Relaxed crystal structures

FeAlTeO6 (P-31c), relaxed in r2SCAN+U:
{"group": "P-31c", "cell": {"a": 4.926, "c": 8.771}, "sites": [["Fe", "2b", 0, 0, 0], ["Al", "2c", "1/3", "2/3", 0.25], ["Te", "2d", "2/3", "1/3", 0.25], ["O", "12i", 0.0036, 0.3493, 0.1323]]}

TlBa2FeO5 (Cmc21), relaxed in r2SCAN+U:
{"group": "Cmc2_1", "cell": {"a": 3.511, "b": 15.578, "c": 10.781}, "sites": [["Tl", "4a", 0, 0.2157, 0], ["Ba", "4a", 0, 0.1115, 0.3383], ["Ba", "4a", 0, 0.1258, 0.7096], ["Fe", "4a", 0, 0.4468, 0.5714], ["O", "4a", 0, 0.0425, -0.0004], ["O", "4a", 0, 0.2913, 0.3652], ["O", "4a", 0, 0.328, 0.6318], ["O", "4a", 0, 0.354, 0.0214], ["O", "4a", 0, 0.4977, 0.726]]}

TlBa2FeO5 (Ima2), relaxed in r2SCAN+U:
{"group": "Ima2", "cell": {"a": 15.868, "b": 6.273, "c": 6.025}, "sites": [["Ba", "8c", 0.1198, 0.0071, 0.5], ["Tl", "4a", 0, 0, 0.0016], ["Fe", "4b", 0.25, 0.935, 1.0001], ["O", "8c", 0.9831, 0.2513, 0.2504], ["O", "8c", 0.1491, 0.0822, 0.0084], ["O", "4b", 0.25, 0.7605, 0.7419]]}

TlBa2FeO5 (C2/c), relaxed in r2SCAN+U:
{"group": "C2/c", "cell": {"a": 17.131, "b": 6.298, "c": 5.988, "beta": 110.46}, "sites": [["Tl", "4c", 0.25, 0.25, 0], ["Ba", "8f", 0.1279, 0.2597, 0.3643], ["Fe", "4e", 0, 0.8141, 0.25], ["O", "4a", 0, 0, 0], ["O", "8f", 0.0998, 0.3325, 0.8604], ["O", "8f", 0.2351, 0.0429, 0.7153]]}
